Relaxed crystal structures

Li5Nb2O8 (P1), relaxed in r2SCAN:
{"group": "P1", "cell": {"a": 5.094, "b": 6.262, "c": 5.219, "alpha": 90.2, "beta": 109.07, "gamma": 89.2}, "sites": [["Nb", "1a", 0, 0.15, 0.25], ["Nb", "1a", -0.0437, 0.8102, 0.7778], ["Li", "1a", -0.0141, 0.5979, 0.2786], ["Li", "1a", -0.0526, 0.3543, 0.7324], ["Li", "1a", 0.4971, 0.8195, 0.2361], ["Li", "1a", 0.4516, 0.108, 0.8078], ["Li", "1a", 0.4688, 0.5258, 0.7675], ["O", "1a", 0.2136, 0.0663, 0.0285], ["O", "1a", 0.781, 0.0668, 0.5043], ["O", "1a", 0.7459, 0.8777, 0.0128], ["O", "1a", 0.1769, 0.884, 0.5215], ["O", "1a", 0.203, 0.3422, 0.5071], ["O", "1a", 0.7513, 0.3337, 0.0113], ["O", "1a", 0.7242, 0.6194, 0.5417], ["O", "1a", 0.217, 0.6188, 0.9826]]}

Ca3NbO6 (P21), relaxed in r2SCAN:
{"group": "P2_1", "cell": {"a": 5.652, "b": 5.923, "c": 7.943, "beta": 89.89}, "sites": [["Nb", "2a", 0.2779, 0.002, 0.7406], ["Ca", "2a", 0.7531, 0.4773, 0.7573], ["Ca", "2a", 0.7343, 0.0341, -0.0043], ["Ca", "2a", 0.7732, 0.9197, 0.5202], ["O", "2a", 0.4354, 0.2574, 0.8395], ["O", "2a", 0.0776, 0.708, 0.6937], ["O", "2a", 0.9891, 0.1804, 0.6775], ["O", "2a", 0.5543, 0.8149, 0.7912], ["O", "2a", 0.1129, 0.8945, 0.9583], ["O", "2a", 0.3789, 0.0342, 0.5114]]}

Na4NbO5 (P-1), relaxed in r2SCAN:
{"group": "P-1", "cell": {"a": 5.797, "b": 8.601, "c": 5.638, "alpha": 101.42, "beta": 99.56, "gamma": 110.51}, "sites": [["Nb", "2i", 0.1664, 0.2113, 0.0936], ["Na", "1c", 0, 0.5, 0], ["Na", "1b", 0, 0, 0.5], ["Na", "2i", 0.5779, 0.0897, 0.8076], ["Na", "2i", 0.4013, 0.4049, 0.6934], ["Na", "2i", 0.1887, 0.6936, 0.5684], ["O", "2i", 0.1464, 0.955, 0.8637], ["O", "2i", 0.5268, 0.3083, 0.0759], ["O", "2i", 0.1785, 0.4134, 0.3094], ["O", "2i", 0.3879, 0.163, 0.3891], ["O", "2i", 0.0235, 0.247, 0.7914]]}

Li4NbO5 (P-1), relaxed in r2SCAN:
{"group": "P-1", "cell": {"a": 5.183, "b": 7.908, "c": 5.08, "alpha": 100.99, "beta": 98.05, "gamma": 110.65}, "sites": [["Nb", "2i", 0.1788, 0.2196, 0.0945], ["Li", "1c", 0, 0.5, 0], ["Li", "1b", 0, 0, 0.5], ["Li", "2i", 0.5765, 0.0904, 0.7907], ["Li", "2i", 0.3907, 0.4055, 0.6757], ["Li", "2i", 0.1806, 0.6799, 0.5506], ["O", "2i", 0.1691, 0.9592, 0.8443], ["O", "2i", 0.5765, 0.3257, 0.073], ["O", "2i", 0.1912, 0.4393, 0.3289], ["O", "2i", 0.4078, 0.1611, 0.4154], ["O", "2i", 0.0183, 0.2562, 0.7646]]}

Na4NbO5 (C2/c), relaxed in r2SCAN:
{"group": "C2/c", "cell": {"a": 5.747, "b": 16.231, "c": 5.888, "beta": 112.77}, "sites": [["Nb", "4e", 0, 0.1341, 0.25], ["Na", "4e", 0, 0.35, 0.25], ["Na", "4e", 0, 0.5471, 0.25], ["Na", "4e", 0, 0.7483, 0.25], ["Na", "4e", 0, 0.9425, 0.25], ["O", "4d", 0.25, 0.25, 0.5], ["O", "8f", 0.2295, 0.0603, 0.468], ["O", "8f", 0.1898, 0.1575, 0.051]]}

Li7Nb2O9 (P-1), relaxed in r2SCAN:
{"group": "P-1", "cell": {"a": 5.198, "b": 6.627, "c": 5.073, "alpha": 76.66, "beta": 79.2, "gamma": 81.88}, "sites": [["Nb", "2i", 0.9235, 0.1453, 0.7217], ["Li", "1f", 0.5, 0, 0.5], ["Li", "2i", 0.6316, 0.7744, 0.0293], ["Li", "2i", 0.1746, 0.6336, 0.8307], ["Li", "2i", 0.6913, 0.5807, 0.5961], ["O", "1e", 0.5, 0.5, 0], ["O", "2i", 0.7484, 0.0478, 0.0989], ["O", "2i", 0.1583, 0.145, 0.3615], ["O", "2i", 0.6219, 0.2795, 0.578], ["O", "2i", 0.0513, 0.3775, 0.7803]]}

Li4NbO5 (P-1), relaxed in HSE06:
{"group": "P-1", "cell": {"a": 5.205, "b": 7.896, "c": 5.1, "alpha": 101.41, "beta": 97.7, "gamma": 110.66}, "sites": [["Nb", "2i", 0.1781, 0.2196, 0.0904], ["Li", "1c", 0, 0.5, 0], ["Li", "1b", 0, 0, 0.5], ["Li", "2i", 0.5771, 0.0898, 0.7999], ["Li", "2i", 0.387, 0.4096, 0.6732], ["Li", "2i", 0.1791, 0.6798, 0.5496], ["O", "2i", 0.1648, 0.9592, 0.8428], ["O", "2i", 0.5715, 0.321, 0.0799], ["O", "2i", 0.1899, 0.438, 0.3269], ["O", "2i", 0.4087, 0.1614, 0.411], ["O", "2i", 0.0195, 0.2573, 0.767]]}

Li4NbO5 (P-1), relaxed in HSE06:
{"group": "P-1", "cell": {"a": 5.177, "b": 8.009, "c": 5.118, "alpha": 103.89, "beta": 98.34, "gamma": 110.31}, "sites": [["Nb", "2i", 0.2397, 0.2056, 0.1331], ["Li", "1c", 0, 0.5, 0], ["Li", "1b", 0, 0, 0.5], ["Li", "2i", 0.5832, 0.1083, 0.7739], ["Li", "2i", 0.4224, 0.4036, 0.7305], ["Li", "2i", 0.1858, 0.6795, 0.584], ["O", "2i", 0.1719, 0.9667, 0.8458], ["O", "2i", 0.5806, 0.3393, 0.0589], ["O", "2i", 0.1774, 0.4239, 0.307], ["O", "2i", 0.3989, 0.1588, 0.4449], ["O", "2i", 0.009, 0.2551, 0.7883]]}

Li4NbO5 (P-1), relaxed in HSE06:
{"group": "P-1", "cell": {"a": 5.091, "b": 7.724, "c": 5.318, "alpha": 103.12, "beta": 97.58, "gamma": 109.47}, "sites": [["Nb", "2i", 0.2437, 0.2172, 0.1416], ["Li", "1c", 0, 0.5, 0], ["Li", "1b", 0, 0, 0.5], ["Li", "2i", 0.5735, 0.1022, 0.7523], ["Li", "2i", 0.4088, 0.3901, 0.7204], ["Li", "2i", 0.193, 0.6763, 0.5911], ["O", "2i", 0.165, 0.9778, 0.8371], ["O", "2i", 0.5881, 0.345, 0.0581], ["O", "2i", 0.1812, 0.4335, 0.3232], ["O", "2i", 0.4114, 0.1583, 0.4307], ["O", "2i", 0.0147, 0.2311, 0.7843]]}

Li4NbO5 (P-1), relaxed in r2SCAN:
{"group": "P-1", "cell": {"a": 5.092, "b": 7.695, "c": 5.268, "alpha": 102.57, "beta": 98.79, "gamma": 108.51}, "sites": [["Nb", "2i", 0.2475, 0.2213, 0.1368], ["Li", "1c", 0, 0.5, 0], ["Li", "1b", 0, 0, 0.5], ["Li", "2i", 0.5848, 0.104, 0.7569], ["Li", "2i", 0.3984, 0.3895, 0.7106], ["Li", "2i", 0.1852, 0.684, 0.5776], ["O", "2i", 0.1698, 0.9718, 0.8408], ["O", "2i", 0.5919, 0.3449, 0.0566], ["O", "2i", 0.1863, 0.4367, 0.3294], ["O", "2i", 0.4086, 0.1553, 0.4325], ["O", "2i", 0.0145, 0.2328, 0.7801]]}

Li4NbO5 (P1), relaxed in r2SCAN:
{"group": "P1", "cell": {"a": 5.207, "b": 7.873, "c": 5.213, "alpha": 103.11, "beta": 104.48, "gamma": 103.61}, "sites": [["Nb", "1a", 0.203, 0.209, 0.151], ["Nb", "1a", 0.8145, 0.7938, 0.8811], ["Li", "1a", 0.1311, 0.5564, 0.0066], ["Li", "1a", -0.0257, -0.0155, 0.5029], ["Li", "1a", 0.5234, 0.078, 0.7642], ["Li", "1a", 0.4297, 0.9097, 0.2147], ["Li", "1a", 0.4654, 0.4437, 0.6753], ["Li", "1a", 0.6706, 0.6419, 0.2912], ["Li", "1a", 0.2255, 0.7072, 0.56], ["Li", "1a", 0.859, 0.3395, 0.454], ["O", "1a", 0.1839, 0.9681, 0.87], ["O", "1a", 0.8447, 0.0701, 0.1454], ["O", "1a", 0.4664, 0.326, 0.9548], ["O", "1a", 0.474, 0.6885, 0.9416], ["O", "1a", 0.1859, 0.4426, 0.3259], ["O", "1a", 0.8408, 0.5775, 0.6545], ["O", "1a", 0.4787, 0.1883, 0.4317], ["O", "1a", 0.6279, 0.8653, 0.5649], ["O", "1a", 0.1655, 0.2962, 0.7933], ["O", "1a", 1.0316, 0.7741, 0.2323]]}

Li4NbO5 (C2/c), relaxed in r2SCAN:
{"group": "C2/c", "cell": {"a": 5.202, "b": 14.871, "c": 5.052, "beta": 108.73}, "sites": [["Nb", "4e", 0, 0.9351, 0.25], ["Li", "4e", 0, 0.1624, 0.25], ["Li", "4e", 0, 0.3527, 0.25], ["Li", "4e", 0, 0.5513, 0.25], ["Li", "4e", 0, 0.7325, 0.25], ["O", "4d", 0.25, 0.25, 0.5], ["O", "8f", 0.2258, 0.0438, 0.5061], ["O", "8f", 0.2456, 0.8535, 0.481]]}

Li4NbO5 (P1), relaxed in r2SCAN:
{"group": "P1", "cell": {"a": 5.139, "b": 5.145, "c": 7.908, "alpha": 99.57, "beta": 107.75, "gamma": 103.44}, "sites": [["Li", "1a", 0, 0, 0], ["Li", "1a", 0.0401, 0.4348, 0.4582], ["Li", "1a", 0.1797, 0.4191, 0.8996], ["Li", "1a", 0.222, 0.8631, 0.3741], ["Li", "1a", 0.4589, 0.3787, 0.2721], ["Li", "1a", 0.567, 0.8818, 0.1792], ["Li", "1a", 0.611, 0.429, 0.6839], ["Li", "1a", 0.7769, 0.4707, 0.0867], ["Nb", "1a", 0.4167, 0.924, 0.8109], ["Nb", "1a", 0.8055, 0.9303, 0.5555], ["O", "1a", 0.017, 0.6942, 0.7248], ["O", "1a", 0.065, 0.3194, 0.2088], ["O", "1a", 0.183, 0.5795, 0.1526], ["O", "1a", 0.2053, 0.1598, 0.6396], ["O", "1a", 0.4069, 0.1493, 0.0207], ["O", "1a", 0.4427, 0.6995, 0.5634], ["O", "1a", 0.5949, 0.7023, 0.9426], ["O", "1a", 0.6239, 0.1466, 0.4209], ["O", "1a", 0.7808, 0.1579, 0.8045], ["O", "1a", 0.8146, 0.7018, 0.3459]]}
